Relaxed point defects in AgZn3InS5 (P1)

Each is one defect in a periodic cell, named by the atoms that it adds and removes. Nearby atoms may have rearranged, and its site needn't be the most stable one. Unless it was free, the lattice is the bulk crystal's, which may come from another functional.

In in place of one Ag atom (Ag7In9S40Zn24, charge +1, atomic moments summing to 0.7 μB), relaxed in r2SCAN:
80
Lattice="-6.4242 3.4016 9.8259 6.4424 3.406 9.8244 0.0142 13.5775 0.0135" pbc="T T T"
Zn -0.057 3.383 2.065
S -0.752 5.605 2.1
Zn -0.042 10.176 2.062
S -0.74 12.399 2.119
S 2.306 6.931 3.775
S -0.868 2.221 3.913
Zn -0.067 6.839 3.946
S -0.864 9.026 3.921
S 2.339 13.664 3.888
Zn -0.004 13.602 3.978
Zn -0.032 3.322 5.805
S -0.624 5.602 5.847
Zn 0.025 10.133 5.803
S 2.31 3.138 5.861
Ag -3.197 5.614 5.926
In 3.154 5.618 5.932
S 2.336 10.012 5.856
Ag -3.196 12.4 5.938
S -0.663 12.379 5.851
Ag 3.232 12.385 5.925
S -0.89 9.149 7.709
S -0.884 15.912 7.723
Zn -3.219 9.102 7.751
Zn 3.227 9.156 7.787
Zn 3.237 15.82 7.839
Zn -3.22 15.866 7.797
In -0.068 6.852 7.909
In 0.007 13.615 7.884
S -3.937 6.887 8.021
S 2.479 13.638 8.028
S -3.953 13.662 8.026
S 2.42 6.949 8.142
S -3.888 3.496 9.699
S 2.557 3.489 9.705
S -3.888 10.289 9.672
S 2.555 10.295 9.717
Ag 0.031 3.401 9.809
Ag 0.033 10.209 9.82
Ag -6.392 16.971 9.824
Zn -3.226 5.713 9.888
Zn 3.23 5.696 9.946
Zn -3.202 12.511 9.885
Zn 3.228 12.515 9.908
S -0.895 5.784 9.967
S 5.558 5.796 9.952
S -0.876 12.589 9.96
S 5.557 12.595 9.96
In -3.191 9.069 11.679
In 3.222 9.083 11.758
S -4.079 13.533 11.839
In -3.196 15.879 11.759
In 3.234 15.874 11.79
S -4.089 6.739 11.851
S 2.343 6.736 11.866
Zn -0.038 6.786 11.882
S -0.738 9.009 11.941
S 2.352 13.53 11.856
Zn -0.03 13.583 11.882
S -0.73 15.802 11.943
S -0.848 5.626 13.74
S 2.357 10.289 13.712
S -0.845 12.421 13.744
S 2.345 17.084 13.728
Zn -3.193 5.616 13.757
Zn 3.217 5.655 13.816
Zn 0.027 10.253 13.758
Zn -3.189 12.504 13.785
Zn 3.222 12.451 13.806
Zn 0.007 16.996 13.805
Zn 0.07 6.681 15.631
Zn 0.048 13.54 15.627
S 2.367 6.654 15.694
S -0.59 8.99 15.676
S 2.349 13.442 15.675
S -0.662 15.779 15.679
S -0.875 12.528 17.521
S -0.869 19.312 17.538
In 0.047 10.263 17.743
In 0.023 17.011 17.711
Ag 0.03 13.613 19.634

In in place of one Zn atom (Ag8In9S40Zn23, charge +1), loosely relaxed in r2SCAN:
80
Lattice="-6.4242 3.4016 9.8259 6.4424 3.406 9.8244 0.0142 13.5775 0.0135" pbc="T T T"
Zn -0.037 3.409 1.996
S -0.754 5.608 2.128
Zn -0.037 10.172 2.055
S -0.743 12.391 2.102
S -0.892 2.191 3.845
Zn 0.009 6.878 3.92
S 2.333 6.881 3.884
S -0.868 9.035 3.914
S 2.345 13.683 3.907
Zn 0.017 13.562 3.953
In 0.019 3.371 5.813
Zn 0.036 10.124 5.799
S -0.665 12.383 5.841
S 2.443 3.263 5.868
Ag -3.275 5.625 5.929
S -0.712 5.708 5.855
Ag 3.262 5.686 5.932
S 2.338 10.027 5.868
Ag -3.202 12.386 5.944
Ag 3.24 12.384 5.937
S -0.9 9.167 7.708
Zn -3.235 9.09 7.785
Zn 3.225 9.092 7.772
Zn 3.261 15.844 7.836
Zn -3.285 15.855 7.807
S -0.908 15.866 7.802
In 0.015 6.912 7.943
In 0.024 13.538 7.907
S -3.96 6.881 8.034
S 2.473 6.882 8.028
S -3.96 13.647 8.031
S 2.484 13.659 8.026
S -3.88 3.494 9.715
S 2.56 3.494 9.699
S -3.884 10.284 9.712
S 2.564 10.285 9.7
Ag -6.402 3.405 9.806
Ag -6.406 10.184 9.817
Ag 0.046 10.191 9.828
Ag 0.05 3.439 9.864
Zn -3.224 5.72 9.886
Zn 3.226 5.723 9.886
S 5.555 5.797 9.93
Zn -3.213 12.507 9.901
Zn 3.23 12.51 9.902
S -0.889 5.801 9.952
S -0.879 12.573 9.981
S 5.558 12.58 9.963
S 2.341 6.737 11.839
In -3.197 9.093 11.755
In 3.217 9.093 11.758
In -3.203 15.866 11.78
In 3.228 15.868 11.776
S -4.089 6.74 11.852
Zn -0.046 6.787 11.886
S -0.734 9.008 11.943
S -4.078 13.522 11.859
S 2.349 13.526 11.854
Zn -0.035 13.578 11.901
S -0.738 15.799 11.954
S -0.841 5.618 13.741
S 2.337 10.295 13.702
S -0.858 12.417 13.747
S 2.344 17.064 13.728
Zn -3.185 5.639 13.763
Zn 3.15 5.646 13.79
Zn -0.005 10.236 13.79
Zn -3.211 12.444 13.819
Zn 3.215 12.449 13.816
Zn 0.003 16.994 13.813
Zn 0.04 6.737 15.628
Zn 0.041 13.522 15.629
S 2.363 6.647 15.688
S -0.643 8.987 15.662
S 2.348 13.432 15.694
S -0.658 15.769 15.679
S -0.873 12.529 17.529
S -0.846 19.304 17.539
In 0.016 10.242 17.688
In 0.014 16.997 17.712

In in place of one Zn atom (Ag8In9S40Zn23, charge -1), loosely relaxed in r2SCAN:
80
Lattice="-6.4242 3.4016 9.8259 6.4424 3.406 9.8244 0.0142 13.5775 0.0135" pbc="T T T"
Zn 0 3.363 2.071
S -0.618 5.583 2.083
Zn -0.064 10.193 2.054
S -0.738 12.407 2.106
S 2.301 6.98 3.826
S -0.862 2.226 3.922
S -0.846 9.053 3.937
S 2.355 13.658 3.876
Zn -0.059 6.841 3.955
Zn 0.012 13.618 3.959
Zn 0.015 3.326 5.803
Ag 2.966 5.659 5.816
Zn 0.003 10.149 5.833
S -0.677 12.402 5.824
S 2.309 3.177 5.853
Ag -3.226 5.616 5.908
S -0.653 5.597 5.851
S 2.297 10.063 5.878
Ag -3.222 12.339 5.889
Ag 3.263 12.397 5.931
Zn 3.208 9.082 7.743
S -0.913 9.169 7.73
S -0.881 15.917 7.713
Zn -3.258 9.059 7.76
Zn -3.218 15.86 7.789
Zn 3.269 15.861 7.768
In -0.013 6.88 7.875
In 0.018 13.624 7.851
S -3.967 6.851 8.02
S 2.446 6.896 8.033
S -3.92 13.629 7.999
S 2.482 13.661 8.027
S -3.871 3.511 9.679
S 2.598 3.506 9.67
Ag 0.083 3.57 9.676
Ag -6.314 10.139 9.748
S -3.809 10.268 9.716
S 2.542 10.269 9.663
Zn -3.183 5.727 9.882
Zn 3.271 5.73 9.872
Ag 0.021 10.144 9.929
Zn -3.164 12.503 9.867
Zn 3.217 12.491 9.883
S -0.839 12.595 9.924
S 5.591 5.84 9.973
S -0.871 5.91 9.982
S 5.546 12.487 10.02
In 3.372 9.048 11.633
In -3.162 15.898 11.741
In 3.236 15.884 11.747
S 2.375 6.746 11.826
In -3.14 9.091 11.8
S -4.12 13.581 11.758
S 2.341 13.551 11.829
Zn -0.046 13.727 11.789
S -0.693 15.966 11.825
S -4.04 6.738 11.862
Zn -0.018 6.876 11.947
S -0.689 9.073 12.122
S 2.628 10.239 13.589
S -1.033 12.809 13.623
S 2.356 17.083 13.703
Zn -3.183 5.633 13.81
S -0.835 5.618 13.761
Zn 3.224 5.666 13.788
Zn 3.238 12.436 13.774
Zn -3.307 12.57 13.76
Zn 0.016 17.009 13.794
In 0.098 10.417 14.493
Zn -0.013 13.507 15.59
Zn 0.039 6.559 15.73
S 2.344 6.63 15.685
S 2.318 13.395 15.662
S -0.632 15.782 15.675
S -1.095 8.465 16.205
S -0.893 12.52 17.525
In -0.007 10.175 17.598
S -0.835 19.121 17.655
In 0.05 16.869 17.773
Ag 0.031 6.849 19.621

One Ag vacancy (Ag17In18S90Zn54, charge -1), relaxed in r2SCAN:
179
Lattice="-6.4384 -10.176 9.8124 -6.4171 10.1903 9.8327 -12.8615 10.1693 -9.8102" pbc="T T T"
S -13.548 9.046 -7.806
Zn -12.896 10.183 -5.909
S -13.731 12.395 -5.891
S -10.53 6.621 -3.951
Zn -12.844 6.715 -4.024
S -13.533 8.968 -3.993
Ag -16.069 8.996 -3.899
S -13.764 5.715 -2.12
S -7.324 5.71 -2.116
S -13.747 12.506 -2.108
Zn -16.102 5.663 -2.043
Zn -9.66 5.673 -2.044
In -12.868 10.207 -1.962
Zn -16.083 12.469 -2.038
In -12.893 3.415 -1.941
In -6.422 3.417 -1.938
S -16.841 3.468 -1.786
S -10.416 3.469 -1.795
S -3.957 3.47 -1.785
S -16.826 10.257 -1.792
S -10.395 10.261 -1.789
S -16.822 17.053 -1.788
S -16.747 6.872 -0.109
S -10.316 6.872 -0.11
S -16.74 13.664 -0.106
Ag -19.278 6.772 -0.008
Ag -12.849 6.786 -0.01
Ag -19.27 13.584 -0.003
Zn -16.127 2.242 0.057
Zn -9.662 2.315 0.062
Zn -3.151 2.292 0.062
S -13.775 2.387 0.129
S -7.331 2.396 0.13
Zn -16.081 9.099 0.07
Zn -9.649 9.103 0.07
S -13.745 9.186 0.126
Zn -16.096 15.908 0.076
In -16.148 -1.066 1.879
In -9.662 -1.107 1.943
In -3.13 -1.079 1.909
In -16.093 5.657 1.942
Zn -19.379 3.33 2.008
S -16.969 3.322 2.023
S -10.535 3.332 2.026
S -4.089 3.329 2.013
In -9.647 5.679 1.951
S -16.955 10.124 2.03
S -10.52 10.122 2.033
In -16.078 12.478 1.952
S -16.949 16.921 2.041
S -13.655 -1.18 2.109
S -7.193 -1.186 2.112
Zn -12.928 3.372 2.058
Zn -6.473 3.374 2.06
S -20.042 5.579 2.115
S -13.615 5.601 2.118
S -7.177 5.599 2.12
Zn -19.347 10.16 2.068
Zn -12.91 10.165 2.065
S -20.034 12.387 2.124
S -13.602 12.391 2.125
Zn -19.35 17.02 2.075
S -16.978 0.086 3.893
S -10.553 0.095 3.891
S -4.099 0.088 3.863
S -13.742 2.22 3.923
S -7.297 2.225 3.927
S -16.97 6.877 3.891
S -10.539 6.882 3.896
S -20.162 8.999 3.925
S -13.727 9.012 3.93
S -7.288 9.01 3.94
S -16.96 13.675 3.906
S -20.153 15.805 3.923
S -13.723 15.798 3.935
Zn -12.9 0.021 3.961
Zn -6.437 0.029 3.962
Zn -16.111 2.24 3.98
Zn -9.656 2.246 3.984
Zn -3.22 2.243 3.979
Zn -19.315 6.802 3.971
Zn -12.882 6.813 3.976
Zn -6.449 6.812 3.988
Zn -16.088 9.031 3.99
Zn -9.642 9.035 3.997
Zn -19.306 13.612 3.981
Zn -12.871 13.605 3.985
Zn -16.086 15.842 3.984
Zn -12.84 -3.464 5.797
Zn -6.408 -3.478 5.81
S -13.542 -1.211 5.844
S -7.101 -1.213 5.836
Zn -19.275 3.326 5.792
Zn -12.837 3.332 5.798
Zn -6.397 3.357 5.806
Zn -19.277 10.111 5.814
Zn -12.812 10.118 5.817
S -19.97 12.369 5.849
S -10.529 -3.55 5.858
S -4.097 -3.544 5.856
Ag -16.083 -1.185 5.922
Ag -9.638 -1.179 5.929
S -16.962 3.24 5.868
S -10.526 3.245 5.862
S -4.089 3.242 5.86
Ag -22.512 5.61 5.941
S -19.971 5.582 5.851
Ag -16.073 5.606 5.938
S -13.534 5.587 5.857
Ag -9.622 5.614 5.94
S -7.088 5.608 5.879
S -16.961 10.024 5.869
S -10.508 10.022 5.876
Ag -16.064 12.392 5.946
S -13.526 12.369 5.859
Ag -22.518 12.384 5.956
S -7.323 -4.493 7.7
S -13.755 2.333 7.703
S -7.322 2.333 7.696
S -20.209 9.128 7.713
S -13.758 9.121 7.706
Zn -9.651 -4.503 7.768
Zn -16.091 2.294 7.774
Zn -9.657 2.301 7.777
Zn -22.566 9.122 7.844
Zn -16.089 9.081 7.783
Zn -9.571 9.102 7.791
S -7.27 9.207 7.819
In -6.459 -6.816 7.924
In -12.87 0.036 7.873
In -6.436 0.038 7.865
In -19.32 6.838 7.884
In -12.839 6.838 7.885
In -6.442 6.921 7.91
S -10.399 0.089 8.024
S -16.841 6.876 8.029
S -10.374 6.888 8.031
S -10.317 -3.303 9.699
S -16.741 3.487 9.712
S -10.31 3.497 9.707
S -23.338 10.278 9.711
S -16.746 10.276 9.716
S -10.333 10.278 9.709
Ag -12.846 -3.387 9.807
Ag -19.27 3.412 9.814
Ag -12.838 3.411 9.815
Ag -19.276 10.186 9.824
Ag -12.837 10.19 9.82
S -7.285 -7.921 9.944
Zn -9.652 -1.074 9.885
S -13.753 -0.992 9.949
S -7.317 -0.995 9.94
Zn -16.081 5.722 9.886
Zn -9.624 5.731 9.895
S -20.191 5.796 9.956
S -13.746 5.805 9.951
S -7.3 5.799 9.955
In -9.648 -4.503 11.758
S -10.525 -0.048 11.841
In -16.075 2.296 11.773
In -9.648 2.305 11.768
S -16.965 6.735 11.849
S -10.504 6.766 11.845
Zn -12.915 -0.014 11.891
S -13.604 2.215 11.936
Zn -19.363 6.796 11.887
Zn -12.888 6.787 11.883
S -10.544 -3.296 13.698
S -16.966 3.494 13.722
S -10.532 3.505 13.715
S -13.721 5.626 13.739
Zn -9.663 -1.141 13.81
Zn -12.876 3.426 13.808
Zn -16.08 5.651 13.806
Zn -9.651 5.667 13.796
S -10.526 -0.155 15.681
Zn -12.848 -0.083 15.685
S -13.52 2.194 15.669
Ag -16.049 2.214 15.766
